Relaxed structures from a DFT study of a vacancy of O next to a vacancy of O in La2O3 (P-3m1); on the O site with 6 La at a mean 2.73 Å and the O site with 4 La at a mean 2.39 Å

They can include metastable forms, forms that only their symmetry keeps from distorting, and reference structures, such as a clean host or a free molecule. Many lattices were held, and may come from another functional. Learned potentials proposed many of the starting structures, and made any amorphous part.

A supercell with the defect (48 La and 70 O atoms, charge -2, net moment 2 μB), relaxed in HSE06:
118
Lattice="0 13.6321 0 11.8057 -6.816 0 0 -6.816 -12.254" pbc="T T T"
La 5.903 -7.907 -10.757
La 5.902 -1.167 -10.772
La 3.943 2.251 -10.752
La 7.862 2.252 -10.752
La 11.779 -11.344 -10.73
La 9.817 -7.926 -10.723
La 3.903 -4.563 -10.719
La 7.903 -4.563 -10.719
La 1.963 -1.138 -10.74
La 9.843 -1.137 -10.74
La 0.027 2.288 -10.73
La 1.989 5.706 -10.723
O 7.88 -9.139 -10.161
O 5.903 -5.589 -10.215
O 3.926 4.493 -10.16
O 1.916 -5.657 -10.092
O 9.889 -5.656 -10.093
O 0.002 -2.27 -10.088
O 3.93 -2.268 -10.106
O 7.875 -2.268 -10.106
O 11.804 -2.27 -10.087
O 1.969 1.13 -10.073
O 5.903 1.098 -10.124
O 9.836 1.13 -10.073
O 9.919 -7.971 -8.296
O 11.797 -4.55 -8.279
O 0.008 -4.55 -8.279
O 3.954 -4.494 -8.286
O 7.851 -4.493 -8.286
O 1.978 -1.131 -8.296
O 5.903 -1.141 -8.336
O 9.828 -1.131 -8.297
O 3.941 2.275 -8.318
O 7.865 2.276 -8.318
O 1.887 5.662 -8.295
La 5.903 -5.798 -7.734
La 9.776 -5.708 -7.662
La 5.903 1.116 -7.694
La 3.907 4.591 -7.734
La 7.898 4.591 -7.734
La 2.029 7.924 -7.662
La 0.034 -2.287 -7.635
La 3.955 -2.263 -7.642
La 7.851 -2.263 -7.642
La 11.772 -2.287 -7.635
La 1.968 1.145 -7.637
La 9.838 1.145 -7.637
O 7.965 -6.762 -6.092
O 1.996 -3.386 -6.096
O 9.809 -3.385 -6.097
O 5.902 -3.253 -6.058
O 0.02 -0.021 -6.092
O 3.924 -0.002 -6.113
O 7.882 -0.002 -6.114
O 11.784 -0.02 -6.092
O 1.907 3.357 -6.073
O 9.898 3.358 -6.07
O 3.841 6.871 -6.092
La 9.832 -7.95 -4.619
La 3.924 -4.52 -4.633
La 7.881 -4.52 -4.633
La 1.957 -1.149 -4.595
La 5.903 -1.13 -4.588
La 9.849 -1.148 -4.595
La 3.888 2.248 -4.565
La 7.919 2.249 -4.565
La 0.001 2.263 -4.612
La 11.804 2.263 -4.612
La 1.974 5.682 -4.618
La 5.903 5.739 -4.636
O 3.957 4.539 -3.962
O 7.848 4.539 -3.961
O 5.903 7.999 -3.981
O 9.839 -5.676 -3.947
O 3.932 -2.252 -3.915
O 7.874 -2.252 -3.915
O 1.944 1.11 -3.918
O 9.861 1.11 -3.918
O 5.903 1.169 -3.916
O 0.001 4.535 -3.943
O 11.804 4.535 -3.943
O 1.967 7.955 -3.947
O 7.878 -4.536 -2.182
O -0.001 2.269 -2.169
O 1.973 5.676 -2.187
O 5.902 5.721 -2.165
O 9.833 5.676 -2.187
O 0.001 9.085 -2.169
O 3.927 9.095 -2.181
O 1.959 -1.151 -2.146
O 9.847 -1.151 -2.147
O 5.903 -1.116 -2.131
O 3.917 2.271 -2.137
O 7.889 2.271 -2.137
La 9.837 -5.681 -1.524
La 3.933 -2.273 -1.496
La 7.874 -2.273 -1.496
La 1.95 1.121 -1.486
La 9.855 1.121 -1.486
La 5.903 1.164 -1.494
La 0.011 4.531 -1.51
La 11.794 4.532 -1.51
La 3.95 4.558 -1.523
La 7.856 4.559 -1.523
La 1.968 7.951 -1.524
La 5.903 7.989 -1.532
O 5.902 3.479 -0.075
O 9.853 -3.44 -0.02
O 3.856 0.025 -0.001
O 7.949 0.025 -0.001
O 1.931 3.425 -0.004
O 9.875 3.425 -0.004
O 0.017 6.817 -0.009
O 3.905 6.81 -0.016
O 7.9 6.81 -0.018
O 11.789 6.818 -0.009
O 5.903 10.145 -0.048
O 1.954 10.192 -0.016

A supercell with the defect (48 La and 70 O atoms, charge -2), relaxed in HSE06:
118
Lattice="0 13.6321 0 11.8057 -6.816 0 0 -6.816 -12.254" pbc="T T T"
O 9.783 -10.205 -12.223
O 3.89 -6.783 -12.219
La 9.821 -7.929 -10.751
La 5.899 -1.185 -10.768
La 3.937 2.196 -10.76
La 11.75 -11.326 -10.729
La 5.805 -7.894 -10.744
La 3.936 -4.648 -10.669
La 7.943 -4.53 -10.746
La 1.973 -1.161 -10.745
La 9.86 -1.12 -10.745
La 0.034 2.294 -10.735
La 7.844 2.292 -10.747
La 2.038 5.744 -10.678
O 6.026 -5.604 -10.168
O 3.914 4.402 -10.206
O 7.836 -9.053 -10.069
O 11.794 -9.072 -10.079
O 9.879 -5.673 -10.08
O 1.857 -5.609 -10.115
O 3.934 -2.292 -10.108
O 7.886 -2.261 -10.106
O 1.957 1.111 -10.077
O 5.921 1.083 -10.119
O 9.813 1.142 -10.069
O 0.004 4.555 -10.098
O 11.803 -11.355 -8.263
O 9.879 -7.929 -8.312
O 7.873 -4.546 -8.286
O 5.909 -1.155 -8.333
O 1.969 -1.129 -8.303
O 9.817 -1.133 -8.303
O 0.002 2.269 -8.288
O 3.95 2.258 -8.317
O 7.856 2.268 -8.305
O 1.851 5.638 -8.256
O 3.956 -4.445 -8.247
La 3.913 4.627 -7.781
La 5.834 -5.764 -7.734
La 5.891 1.096 -7.691
La 7.987 4.513 -7.699
La 2.058 7.903 -7.695
La 9.827 -5.677 -7.635
La 0.033 -2.271 -7.641
La 7.851 -2.286 -7.65
La 11.755 -2.289 -7.637
La 3.941 -2.237 -7.639
La 9.847 1.127 -7.638
La 1.977 1.151 -7.641
O 7.944 -6.803 -6.091
O 9.809 -3.403 -6.12
O 1.984 -3.344 -6.08
O 0.011 -0.011 -6.108
O 3.918 0.005 -6.116
O 7.875 -0.017 -6.112
O 11.754 -0.032 -6.096
O 9.856 3.401 -6.106
O 3.941 6.838 -6.141
O 5.895 -3.264 -6.043
O 1.89 3.333 -6.039
La 9.822 -7.953 -4.612
La 3.937 -4.505 -4.634
La 7.874 -4.523 -4.636
La 1.952 -1.153 -4.58
La 5.904 -1.134 -4.581
La 9.845 -1.144 -4.604
La 3.874 2.245 -4.564
La 7.91 2.241 -4.561
La 0.005 2.263 -4.599
La 1.973 5.659 -4.636
La 5.904 5.739 -4.631
La 0.016 9.08 -4.635
O 9.834 -5.684 -3.954
O 0.005 4.538 -3.952
O 3.955 4.529 -3.969
O 7.844 4.531 -3.957
O 1.98 7.947 -3.996
O 5.907 8 -3.981
O 3.926 -2.255 -3.903
O 7.868 -2.254 -3.924
O 1.934 1.106 -3.895
O 9.862 1.118 -3.947
O 5.9 1.17 -3.922
O 11.803 4.536 -3.945
O 7.881 -4.535 -2.196
O 11.786 -4.537 -2.159
O 9.846 -1.15 -2.172
O 7.893 2.268 -2.153
O 1.976 5.675 -2.214
O 5.899 5.711 -2.176
O 9.83 5.671 -2.187
O 0.012 9.079 -2.207
O 3.933 9.089 -2.191
O 1.961 -1.15 -2.118
O 5.894 -1.12 -2.131
O 3.913 2.265 -2.131
La 9.826 -5.696 -1.525
La 3.926 -2.292 -1.488
La 7.868 -2.266 -1.495
La 1.933 1.135 -1.466
La 9.861 1.114 -1.507
La 5.911 1.165 -1.495
La 0.022 4.549 -1.523
La 3.941 4.547 -1.517
La 11.8 4.52 -1.502
La 7.849 4.555 -1.531
La 1.967 7.952 -1.545
La 5.92 7.984 -1.533
O 5.94 3.458 -0.08
O 1.936 10.132 -0.062
O 5.93 10.11 -0.055
O 11.749 -6.786 -0.023
O 7.991 0.04 -0.03
O 9.896 3.414 -0.006
O 1.9 3.451 -0.04
O 0.007 6.807 -0.037
O 3.903 6.778 -0.01
O 7.896 6.825 -0.043
